Relaxed crystal structures

Ba2C (C2/m), relaxed in r2SCAN:
{"group": "C2/m", "cell": {"a": 7.314, "b": 4.208, "c": 7.805, "beta": 96.97}, "sites": [["Ba", "4i", 0.3248, 0, 0.8076], ["C", "2a", 0, 0, 0]]}

Ba2ZnGa (P21/m), relaxed in revTPSS:
{"group": "P2_1/m", "cell": {"a": 6.092, "b": 4.589, "c": 9.662, "beta": 98.93}, "sites": [["Ba", "2e", 0.2251, 0.25, 0.4209], ["Ba", "2e", 0.7292, 0.25, 0.928], ["Zn", "2e", 0.6879, 0.25, 0.2727], ["Ga", "2e", 0.1884, 0.25, 0.769]]}
